Relaxed crystal structures

Mn2F7 (Cmmm), relaxed in r2SCAN+U:
{"group": "Cmmm", "cell": {"a": 15.543, "b": 5.403, "c": 5.406}, "sites": [["Mn", "4g", 0.1218, 0, 0], ["Mn", "4h", 0.6225, 0, 0.5], ["F", "2a", 0, 0, 0], ["F", "2c", 0.5, 0, 0.5], ["F", "4g", 0.2317, 0, 0], ["F", "4h", 0.7326, 0, 0.5], ["F", "16r", 0.1154, 0.2398, 0.2395]]}

Mn3F10 (Cmmm), relaxed in r2SCAN+U:
{"group": "Cmmm", "cell": {"a": 23.155, "b": 5.412, "c": 5.418}, "sites": [["Mn", "2a", 0, 0, 0], ["Mn", "2c", 0.5, 0, 0.5], ["Mn", "4g", 0.1659, 0, 0], ["Mn", "4h", 0.6644, 0, 0.5], ["F", "4g", 0.0848, 0, 0], ["F", "4h", 0.5806, 0, 0.5], ["F", "4g", 0.2402, 0, 0], ["F", "4h", 0.7381, 0, 0.5], ["F", "16r", 0.1599, 0.2608, 0.2616], ["F", "8n", 0, 0.2546, 0.2545]]}

Mn3F8 (Cmmm), relaxed in r2SCAN+U:
{"group": "Cmmm", "cell": {"a": 3.94, "b": 20.844, "c": 3.863}, "sites": [["Mn", "2a", 0, 0, 0], ["Mn", "4i", 0, 0.1849, 0], ["F", "2b", 0.5, 0, 0], ["F", "2d", 0, 0, 0.5], ["F", "4i", 0, 0.0891, 0], ["F", "4i", 0, 0.2916, 0], ["F", "4j", 0, 0.1861, 0.5]]}
